Relaxed surfaces of BaSc2Ge2 (I4/mmm)

Miller indices refer to the conventional cell with roughly a = 4.7 Å, c = 11.9 Å. A slab's termination, or an adsorbate's site, needn't be the most stable one. Unless it was free, the lattice is the bulk crystal's, which may come from another functional.

A (001) slab (4 Ba, 8 Ge and 8 Sc atoms), relaxed in r2SCAN+rVV10:
20
Lattice="6.5851 0 0 0 6.5851 0 0 0 28.3911" pbc="T T F"
Ba 0 0 8.237
Ge 3.293 0 9.627
Ge 0 3.293 9.627
Sc 1.692 1.692 11.005
Sc 4.893 1.692 11.005
Sc 1.692 4.893 11.005
Sc 4.893 4.893 11.005
Ge 0 0 12.318
Ge 3.293 3.293 12.557
Ba 3.293 0 14.196
Ba 0 3.293 14.196
Ge 0 0 15.834
Ge 3.293 3.293 16.073
Sc 1.6 1.6 17.387
Sc 4.985 1.6 17.387
Sc 1.6 4.985 17.387
Sc 4.985 4.985 17.387
Ge 3.293 0 18.764
Ge 0 3.293 18.764
Ba 3.293 3.293 20.154

A (103) slab (5 Ba, 10 Ge and 10 Sc atoms), relaxed in r2SCAN+rVV10:
25
Lattice="4.6564 0 0 -2.3282 9.4031 0 0 0 29.8289" pbc="T T F"
Sc 2.328 1.974 7.748
Ge 0 8.766 8.427
Ge 0 3.022 8.653
Ba 2.328 5.815 8.844
Sc 0 0.351 9.326
Sc 0 8.048 11.027
Ge 0 5.368 11.549
Ba 2.328 2.464 11.732
Ge 2.328 9.025 12.037
Sc 2.328 6.34 12.617
Sc 0 4.59 14.16
Ge 0 1.89 14.593
Ba 0 8.43 14.914
Ge 2.328 5.567 15.236
Sc 2.328 2.867 15.669
Sc 0 1.117 17.212
Ge 2.328 7.835 17.792
Ba 0 4.993 18.097
Ge 2.328 2.089 18.28
Sc 0 8.812 18.802
Sc 2.328 7.106 20.503
Ba 0 1.642 20.985
Ge 2.328 4.435 21.176
Ge 0 8.094 21.401
Sc 0 5.482 22.081

A (116) slab (6 Ba, 12 Ge and 12 Sc atoms), relaxed in r2SCAN+rVV10:
30
Lattice="6.5851 0 0 0 11.7134 0 0 0 25.3129" pbc="T T F"
Ge 0 4.64 7.969
Sc 1.588 6.734 8.309
Sc 4.997 6.734 8.309
Ba 0 0.414 8.387
Ge 0 8.793 9.107
Ge 3.293 1.407 9.627
Sc 1.691 3.658 9.771
Sc 4.894 3.658 9.771
Ge 3.293 5.866 10.215
Ba 3.293 9.419 10.217
Ge 0 10.312 11.316
Sc 1.657 0.85 11.734
Sc 4.929 0.85 11.734
Ge 0 2.99 11.839
Ba 0 6.621 11.863
Ba 3.293 4.137 13.45
Ge 3.293 7.768 13.474
Sc 1.636 9.908 13.579
Sc 4.949 9.908 13.579
Ge 3.293 0.446 13.997
Ba 0 1.339 15.096
Ge 0 4.892 15.098
Sc 1.601 7.1 15.542
Sc 4.984 7.1 15.542
Ge 0 9.351 15.686
Ge 3.293 1.965 16.206
Ba 3.293 10.344 16.926
Sc 1.704 4.024 17.004
Sc 4.881 4.024 17.004
Ge 3.293 6.118 17.344

A (215) slab (7 Ba, 14 Ge and 14 Sc atoms), relaxed in r2SCAN+rVV10:
35
Lattice="9.6871 0 0 -4.0914 8.7806 0 0 0 26.2311" pbc="T T F"
Sc 3.742 0.115 8.032
Ge 6.315 0.713 8.541
Ge 2.313 2.326 8.607
Sc 4.94 2.98 8.605
Ba 2.015 6.044 8.578
Sc 5.913 6.256 9.437
Ge -1.18 6.877 9.555
Ba -1.209 3.216 9.984
Ge 4.149 8.405 10.023
Sc 1.322 0.3 10.167
Ge 5.192 4.203 10.999
Sc 2.601 3.296 11.08
Ba 5.08 0.377 11.651
Ge 1.12 5.458 11.836
Sc 3.715 6.342 11.873
Sc 8.892 0.475 12.649
Ge 1.786 1.284 12.723
Ba -2.238 6.365 13.116
Ge 7.516 2.665 13.508
Sc 0.41 3.474 13.582
Sc 1.496 6.388 14.358
Ge 4.091 7.272 14.396
Ba 4.222 3.572 14.58
Sc 6.701 0.653 15.152
Ge 0.019 8.527 15.232
Sc 7.98 3.649 16.064
Ba 0.824 0.733 16.247
Ge 1.061 4.325 16.208
Ge 6.391 5.853 16.676
Sc -0.702 6.474 16.794
Sc 4.362 0.969 17.626
Ge 6.989 1.623 17.624
Ge 2.987 3.236 17.69
Ba 3.196 6.686 17.653
Sc 5.56 3.834 18.199

A (102) slab (6 Ba, 12 Ge and 12 Sc atoms), relaxed in r2SCAN+rVV10:
30
Lattice="4.6564 0 0 0 15.6609 0 0 0 26.8758" pbc="T T F"
Ge 0 6.116 7.926
Sc 2.328 7.199 8.452
Sc 2.328 15.151 8.585
Ba 2.328 3.451 8.882
Ge 0 0.691 9.264
Ge 2.328 12.729 9.787
Sc 0 13.906 10.46
Sc 0 6.144 10.573
Ba 0 10.001 10.824
Ge 2.328 7.357 11.302
Ge 0 3.644 11.694
Ba 2.328 0.872 12.421
Sc 2.328 4.855 12.48
Sc 2.328 12.611 12.472
Ge 0 13.793 13.256
Ge 2.328 10.13 13.62
Sc 0 3.407 14.396
Sc 0 11.312 14.404
Ba 0 7.39 14.455
Ge 2.328 4.619 15.182
Ge 0 0.906 15.574
Ba 2.328 13.922 16.052
Sc 2.328 2.118 16.303
Sc 2.328 10.017 16.416
Ge 0 11.194 17.088
Ge 2.328 7.571 17.612
Ba 0 4.811 17.994
Sc 0 8.772 18.291
Sc 0 1.063 18.424
Ge 2.328 2.146 18.95

A (105) slab (12 Ba, 24 Ge and 24 Sc atoms), relaxed in r2SCAN+rVV10:
60
Lattice="9.3128 0 0 -2.3282 13.2343 0 0 0 29.0903" pbc="T T F"
Ba 0.002 0.339 8.115
Sc 2.31 5.627 8.327
Sc 7.003 5.628 8.331
Ge 2.236 2.973 8.383
Ge 7.077 2.973 8.381
Sc 4.657 3.528 9.343
Ge 4.655 6.32 9.474
Ge 0.002 6.481 9.484
Sc 0 3.745 9.573
Ba 2.341 9.004 10.247
Ba 6.971 8.983 10.299
Ge -0.072 11.956 10.494
Ge 4.728 11.953 10.493
Sc 2.37 1.475 10.612
Sc 6.943 1.473 10.61
Sc 2.328 12.651 11.605
Ge 0 2.164 11.835
Sc 6.984 12.678 11.796
Ge 4.657 2.179 11.865
Ba 2.38 5.008 12.283
Ba 6.934 5 12.29
Ge -0.003 7.901 12.706
Ge 4.66 7.901 12.744
Sc -0.017 10.625 12.879
Sc 4.674 10.625 12.885
Sc 2.321 8.591 13.996
Sc 6.991 8.585 14.037
Ge 2.328 11.329 14.042
Ge 6.984 11.315 14.171
Ba 2.375 0.948 14.544
Ba 6.938 0.946 14.547
Ge 0.001 3.813 14.919
Ge 4.656 3.799 15.048
Sc -0.007 6.543 15.054
Sc 4.663 6.537 15.094
Sc 2.311 4.503 16.206
Sc 7.002 4.503 16.211
Ge 2.325 7.227 16.347
Ge 6.988 7.227 16.384
Ba 0.051 10.128 16.8
Ba 4.605 10.12 16.807
Ge 2.327 12.949 17.225
Sc 0 2.45 17.294
Ge 6.985 12.964 17.255
Sc 4.657 2.477 17.485
Sc 2.37 0.42 18.481
Sc 6.943 0.419 18.479
Ge 2.256 3.175 18.598
Ge 7.057 3.172 18.597
Ba 0.013 6.145 18.792
Ba 4.644 6.125 18.844
Sc 6.985 11.383 19.517
Ge 6.983 8.647 19.606
Ge 2.329 8.808 19.616
Sc 2.328 11.6 19.747
Ge -0.092 12.155 20.709
Ge 4.748 12.155 20.707
Sc -0.019 9.5 20.76
Sc 4.674 9.501 20.763
Ba -0.002 1.555 20.975

A (113) slab (16 Ba, 32 Ge and 32 Sc atoms), relaxed in r2SCAN+rVV10:
80
Lattice="13.1703 0 0 3.2926 16.0033 0 0 0 26.1622" pbc="T T F"
Ba 3.292 15.726 8.236
Sc 11.495 3.666 8.539
Sc 4.741 3.515 8.588
Sc 8.43 3.542 8.573
Sc 1.675 3.636 8.561
Ge 3.31 5.747 8.737
Ge 9.866 5.794 8.703
Ge 3.125 1.354 8.91
Ge 10.046 1.391 8.916
Ba 13.184 6.851 9.392
Ba 6.567 6.758 9.466
Ge 3.293 12.635 9.455
Sc 4.782 10.439 9.759
Sc 14.977 10.435 9.778
Sc 8.365 10.537 9.803
Sc 11.392 10.531 9.815
Ge 9.878 12.715 10.016
Ge 3.287 8.026 10.078
Ge 9.882 8.11 10.059
Ge 6.593 3.399 10.509
Ba 6.57 13.866 10.619
Ba 13.185 13.858 10.617
Ge 13.163 3.59 10.67
Sc 4.964 1.2 10.928
Sc 8.215 1.203 10.935
Sc 1.627 1.448 11.136
Sc 11.542 1.444 11.139
Ge 9.881 14.958 11.459
Ge 3.292 15.283 11.595
Ge 6.572 10.499 11.784
Ge 13.182 10.504 11.801
Ba 9.87 4.837 11.918
Ba 3.303 4.857 12.003
Sc 8.261 8.422 12.357
Sc 11.501 8.412 12.357
Sc 4.841 8.484 12.4
Sc 14.902 8.469 12.403
Ge 13.25 6.397 12.948
Ba 3.294 12.016 12.935
Ge 6.499 6.432 12.973
Ge 3.379 1.442 13.189
Ge 9.798 1.477 13.214
Ba 9.876 11.861 13.227
Sc 8.329 15.393 13.762
Sc 11.438 15.408 13.759
Sc 4.91 15.455 13.805
Sc 14.839 15.465 13.805
Ba 6.574 3.018 14.159
Ba 13.178 3.037 14.244
Ge 6.598 13.378 14.378
Ge 13.158 13.373 14.361
Ge 9.878 8.595 14.567
Ge 3.289 8.919 14.703
Sc 8.251 6.426 15.026
Sc 11.506 6.43 15.023
Sc 1.662 6.671 15.228
Sc 4.913 6.674 15.234
Ge 9.885 4.284 15.492
Ba 6.601 10.012 15.544
Ba 13.156 10.02 15.546
Ge 3.285 4.475 15.653
Ge 3.292 11.163 16.146
Ge 3.288 15.768 16.103
Ge 9.883 15.851 16.084
Sc 14.948 13.347 16.347
Sc 4.805 13.34 16.359
Sc 8.388 13.439 16.403
Sc 11.363 13.442 16.384
Ba 3.31 1.116 16.696
Ge 9.878 11.243 16.707
Ba 9.864 1.023 16.771
Ge 13.002 6.483 17.246
Ge 6.753 6.52 17.252
Ge 6.568 2.128 17.425
Ge 13.182 2.08 17.459
Sc 8.203 4.238 17.601
Sc 11.553 4.208 17.623
Sc 1.447 4.333 17.589
Sc 5.137 4.359 17.574
Ba 9.878 8.152 17.926

A (118) slab (16 Ba, 32 Ge and 32 Sc atoms), relaxed in r2SCAN+rVV10:
80
Lattice="13.1703 0 0 3.2926 14.5976 0 0 0 27.16" pbc="T T F"
Ba 13.166 0.473 8.048
Ge 6.584 4.247 8.168
Ge 13.169 3.996 8.255
Sc 1.592 6.06 8.777
Sc 11.575 6.061 8.777
Sc 4.973 6.207 8.761
Sc 8.197 6.207 8.76
Ge 3.167 0.738 9.382
Ge 10.003 0.733 9.386
Ba 13.113 11.445 9.469
Ba 6.645 11.487 9.46
Sc 8.256 2.849 9.669
Sc 4.912 2.854 9.671
Ge 13.17 8.02 9.768
Ge 6.584 8.109 9.813
Sc 1.716 2.945 10.016
Sc 11.452 2.942 10.017
Ge 3.351 5.041 10.579
Ge 9.816 5.034 10.575
Ge 3.287 12.292 10.738
Ge 9.886 12.238 10.842
Ba 9.884 8.549 10.934
Ba 3.285 8.571 10.917
Sc 8.255 14.446 11.205
Sc 11.508 14.44 11.212
Sc 4.922 14.44 11.377
Sc 14.828 14.433 11.382
Ge 6.587 1.965 11.709
Ge 13.168 1.956 11.914
Ge 6.586 9.304 12.129
Ba 6.583 5.503 12.222
Ge 13.169 9.253 12.153
Ba 13.173 5.555 12.25
Sc 14.816 11.442 12.833
Sc 4.928 11.463 12.819
Sc 11.521 11.43 12.862
Sc 8.248 11.451 12.851
Ge 6.622 13.564 13.287
Ge 13.135 13.554 13.299
Ba 3.428 2.714 13.582
Ba 9.742 2.717 13.578
Ge 3.328 6.474 13.861
Ge 9.841 6.464 13.873
Sc 4.942 8.598 14.298
Sc 8.215 8.577 14.309
Sc 11.535 8.565 14.341
Sc 14.817 8.586 14.327
Ba 3.29 14.473 14.91
Ba 9.88 14.525 14.938
Ge 9.877 10.724 15.031
Ge 3.294 10.775 15.007
Ge 13.173 3.475 15.246
Ge 6.584 3.465 15.451
Sc 1.635 5.595 15.778
Sc 11.541 5.587 15.783
Sc 4.955 5.588 15.948
Sc 8.208 5.581 15.955
Ba 6.578 11.479 16.226
Ba 13.177 11.456 16.243
Ge 6.577 7.79 16.318
Ge 13.176 7.736 16.422
Ge 3.355 0.396 16.585
Ge 9.819 0.389 16.581
Sc 1.719 2.488 17.143
Sc 11.454 2.485 17.144
Ge 9.879 11.919 17.347
Ge 3.293 12.007 17.392
Sc 4.914 2.581 17.491
Sc 8.258 2.576 17.489
Ba 9.818 8.541 17.699
Ba 3.35 8.583 17.691
Ge 3.167 4.697 17.774
Ge 10.004 4.693 17.778
Sc 8.266 13.821 18.4
Sc 11.49 13.821 18.399
Sc 4.888 13.967 18.383
Sc 14.871 13.967 18.382
Ge 13.172 1.434 18.905
Ge 6.586 1.183 18.992
Ba 13.175 4.958 19.112

A (114) slab (12 Ba, 24 Ge and 24 Sc atoms), relaxed in r2SCAN+rVV10:
60
Lattice="9.6871 0 0 -4.4765 12.3862 0 0 0 29.4517" pbc="T T F"
Ba 5.04 12.318 8.139
Sc 0.401 9.076 8.996
Sc 2.791 2.775 9.089
Ge 0.148 3.366 9.114
Sc 1.645 5.656 9.06
Ge -2.185 9.901 9.103
Sc -0.553 12.049 9.056
Ge 2.036 11.225 9.317
Ge 4.173 5.019 9.565
Ba 6.28 2.305 10.261
Ba 3.968 8.419 10.303
Ge 0.623 7.26 10.961
Sc -0.907 4.956 11.054
Sc -2.026 8.015 11.052
Ge 3.008 1.065 11.195
Sc 0.366 1.813 11.303
Ge 6.045 5.692 11.254
Sc -3.035 11.21 11.303
Ge 3.897 11.909 11.261
Ba 0.632 10.723 12.541
Ba 2.817 4.523 12.612
Ge -0.503 3.402 13.304
Ge -2.667 9.463 13.33
Sc 7.807 1.048 13.535
Sc 6.618 4.182 13.535
Sc 5.53 7.223 13.543
Sc 4.445 10.377 13.54
Ge 5.186 1.861 13.698
Ge 2.96 8.086 13.73
Ba -0.397 6.881 14.656
Ba 1.865 0.652 14.796
Ge 3.719 11.833 15.722
Ge 5.969 5.672 15.754
Sc 5.625 0.309 15.909
Sc 4.537 3.351 15.917
Sc 3.349 6.485 15.917
Sc 2.234 9.542 15.911
Ge 1.971 4.131 16.148
Ge -0.341 10.456 16.122
Ba 8.338 3.01 16.84
Ba 6.047 9.196 16.911
Sc 1.102 5.719 18.149
Sc 0.026 8.709 18.148
Ge 5.111 1.841 18.198
Ge 2.782 8.01 18.191
Ge -1.54 6.467 18.257
Sc 2.375 2.577 18.397
Sc -0.983 11.904 18.4
Ge 0.845 0.273 18.49
Ba 2.711 11.5 19.148
Ba 4.875 5.227 19.191
Ge 6.982 2.513 19.887
Ge 4.643 8.694 20.135
Ge 1.32 4.167 20.338
Ge -0.823 10.018 20.349
Sc -0.176 1.877 20.391
Sc -1.323 4.758 20.362
Sc -2.456 7.869 20.396
Sc -3.409 10.843 20.456
Ba 1.639 7.601 21.313
